Relaxed structures from a DFT study of Ga on Si's site next to S on Si's site in Si (Fd-3m)

They can include metastable forms, forms that only their symmetry keeps from distorting, and reference structures, such as a clean host or a free molecule. Many lattices were held, and may come from another functional. Learned potentials proposed many of the starting structures, and made any amorphous part.

A supercell with the defect (1 Ga, 1 S and 214 Si atoms, charge +1), relaxed in r2SCAN:
216
Lattice="16.3327 0 0 0 0 16.3327 0 -16.3327 0" pbc="T T T"
Si 0.68 -15.651 0.679
Si 6.129 -15.652 0.684
Si 11.568 -15.652 0.68
Si 3.403 -12.93 0.681
Si 8.847 -12.93 0.68
Si 14.29 -12.93 0.68
Si 0.68 -10.204 0.685
Si 6.125 -10.208 0.68
Si 11.568 -10.209 0.68
Si 3.403 -7.487 0.679
Si 8.847 -7.487 0.68
Si 14.29 -7.491 0.685
Si 0.681 -4.766 0.68
Si 6.125 -4.764 0.679
Si 11.568 -4.764 0.682
Si 3.404 -2.042 0.68
Si 8.843 -2.042 0.684
Si 14.29 -2.042 0.679
Si 4.765 -14.289 2.041
Si 10.208 -14.29 2.04
Si 15.653 -14.29 2.04
Si 2.043 -11.573 2.045
Si 7.487 -11.568 2.041
Si 12.93 -11.568 2.04
Si 4.764 -8.848 2.04
Si 10.208 -8.847 2.041
Si 15.652 -8.843 2.045
Si 2.042 -6.126 2.039
Si 7.487 -6.125 2.04
Si 12.929 -6.125 2.042
Si 4.766 -3.402 2.038
Si 10.212 -3.403 2.045
Si 15.651 -3.404 2.037
Si 2.043 -0.679 2.036
Si 7.483 -0.68 2.044
Si 12.93 -0.681 2.04
Si 3.402 -15.653 3.4
Si 8.843 -15.652 3.398
Si 14.285 -15.646 3.397
Si 0.677 -12.937 3.41
Si 6.125 -12.93 3.402
Si 11.567 -12.928 3.401
Si 3.403 -10.21 3.402
Si 8.847 -10.208 3.402
Si 14.29 -10.204 3.398
Si 0.684 -7.484 3.405
Si 6.127 -7.488 3.4
Si 11.569 -7.486 3.403
Si 3.411 -4.772 3.394
Si 8.849 -4.764 3.402
Si 14.292 -4.763 3.401
Si 0.681 -2.042 3.393
Si 6.123 -2.045 3.404
Si 11.577 -2.04 3.41
Si 2.046 -3.406 4.74
Si 15.652 -0.68 4.746
Si 2.048 -14.304 4.776
Si 7.486 -14.289 4.762
Si 12.927 -14.288 4.761
Si 4.764 -11.57 4.763
Si 10.208 -11.568 4.763
Si 15.651 -11.559 4.754
Si 2.042 -8.85 4.762
Si 7.487 -8.848 4.763
Si 12.929 -8.847 4.763
Si 4.767 -6.128 4.76
Si 10.21 -6.124 4.763
Si 15.645 -6.125 4.763
Si 7.489 -3.402 4.762
Si 12.945 -3.408 4.778
Si 4.766 -0.673 4.762
Si 10.199 -0.68 4.753
Si 0.644 -15.656 6.136
Si 6.127 -15.653 6.126
Si 11.55 -15.65 6.106
Si 3.4 -12.93 6.127
Si 8.846 -12.93 6.125
Si 14.288 -12.912 6.106
Si 0.681 -10.209 6.123
Si 6.125 -10.21 6.124
Si 11.568 -10.207 6.125
Si 3.411 -7.495 6.117
Si 8.848 -7.486 6.124
Si 14.292 -7.488 6.126
Si 0.713 -4.777 6.112
Si 6.134 -4.772 6.116
Si 11.569 -4.761 6.128
Si 3.417 -2.073 6.11
Si 8.848 -2.042 6.123
Si 14.296 -2.006 6.137
Si 2.078 -0.677 7.449
Si 4.751 -14.304 7.479
Si 10.207 -14.289 7.485
Si 15.635 -14.262 7.477
Si 2.04 -11.569 7.487
Si 7.482 -11.572 7.484
Si 12.928 -11.568 7.485
Si 15.651 -8.851 7.485
Si 4.765 -8.85 7.485
Si 10.212 -8.843 7.484
Si 2.046 -6.148 7.482
Si 7.489 -6.126 7.485
Si 12.944 -6.111 7.48
Si 4.787 -3.406 7.481
Si 10.208 -3.401 7.487
Si 15.65 -3.438 7.453
Si 7.491 -0.679 7.484
Si 12.9 -0.663 7.476
Si 8.848 -15.651 8.847
Si 14.262 -15.625 8.789
Si 0.679 -12.927 8.849
Si 6.117 -12.937 8.85
Si 11.563 -12.925 8.848
Si 3.404 -10.209 8.847
Si 8.843 -10.204 8.847
Si 14.289 -10.21 8.848
Si 0.68 -7.496 8.847
Si 6.122 -7.484 8.843
Si 3.416 -4.777 8.815
Si 8.847 -4.766 8.847
S 0.745 -2.102 8.782
Si 6.135 -2.042 8.847
Si 11.566 -2.041 8.848
Si 3.391 -15.656 8.883
Si 11.576 -7.479 8.85
Si 14.295 -4.754 8.885
Si 2.051 -14.261 10.225
Si 7.488 -14.29 10.207
Si 12.927 -14.288 10.2
Si 4.773 -11.559 10.209
Si 10.203 -11.564 10.207
Si 15.65 -11.569 10.21
Si 2.043 -8.852 10.209
Si 7.482 -8.843 10.208
Si 12.929 -8.849 10.208
Si 4.764 -6.125 10.215
Si 10.198 -6.135 10.209
Si 15.65 -6.144 10.21
Si 2.074 -3.438 10.21
Si 7.49 -3.404 10.209
Si 12.899 -3.413 10.226
Si 4.781 -0.679 10.208
Si 10.208 -0.679 10.209
Ga 15.55 -0.58 10.31
Si 11.574 -15.654 11.567
Si 0.738 -15.625 11.598
Si 6.13 -15.646 11.575
Si 3.421 -12.912 11.572
Si 8.847 -12.93 11.57
Si 14.292 -12.936 11.568
Si 0.68 -10.21 11.571
Si 6.129 -10.204 11.57
Si 11.567 -10.21 11.57
Si 3.401 -7.488 11.568
Si 8.842 -7.491 11.57
Si 14.283 -7.494 11.577
Si 0.642 -4.753 11.565
Si 6.126 -4.763 11.568
Si 11.549 -4.784 11.573
Si 14.262 -2.102 11.598
Si 3.39 -2.006 11.563
Si 8.848 -2.041 11.57
Si 4.766 -14.288 12.933
Si 10.211 -14.293 12.928
Si 15.66 -14.288 12.933
Si 2.043 -11.568 12.932
Si 7.487 -11.568 12.93
Si 12.932 -11.572 12.928
Si 4.765 -8.847 12.931
Si 10.207 -8.848 12.931
Si 15.652 -8.849 12.931
Si 2.048 -6.111 12.916
Si 7.486 -6.125 12.931
Si 12.926 -6.127 12.934
Si 4.75 -3.408 12.915
Si 10.206 -3.403 12.932
Si 7.488 -0.681 12.93
Si 12.927 -0.688 12.933
Si 15.634 -3.413 12.961
Si 2.052 -0.663 12.96
Si 8.847 -15.652 14.292
Si 14.293 -15.654 14.286
Si 3.421 -15.65 14.31
Si 0.679 -12.925 14.297
Si 6.127 -12.928 14.293
Si 11.569 -12.931 14.291
Si 3.402 -10.207 14.292
Si 8.847 -10.209 14.292
Si 14.29 -10.21 14.293
Si 0.677 -7.479 14.284
Si 6.124 -7.486 14.292
Si 11.566 -7.489 14.294
Si 3.399 -4.761 14.291
Si 8.845 -4.764 14.292
Si 14.287 -4.784 14.311
Si 0.679 -2.041 14.294
Si 6.117 -2.039 14.283
Si 11.563 -2.041 14.297
Si 12.932 -14.293 15.649
Si 2.043 -8.843 15.648
Si 7.482 -3.403 15.648
Si 2.043 -14.289 15.653
Si 7.487 -14.29 15.652
Si 4.764 -11.568 15.652
Si 10.209 -11.569 15.651
Si 15.653 -11.564 15.657
Si 7.486 -8.847 15.652
Si 12.929 -8.848 15.653
Si 4.764 -6.124 15.65
Si 10.207 -6.125 15.653
Si 15.651 -6.135 15.662
Si 2.04 -3.401 15.652
Si 12.928 -3.403 15.654
Si 4.774 -0.68 15.661
Si 10.204 -0.681 15.656
Si 15.651 -0.679 15.652
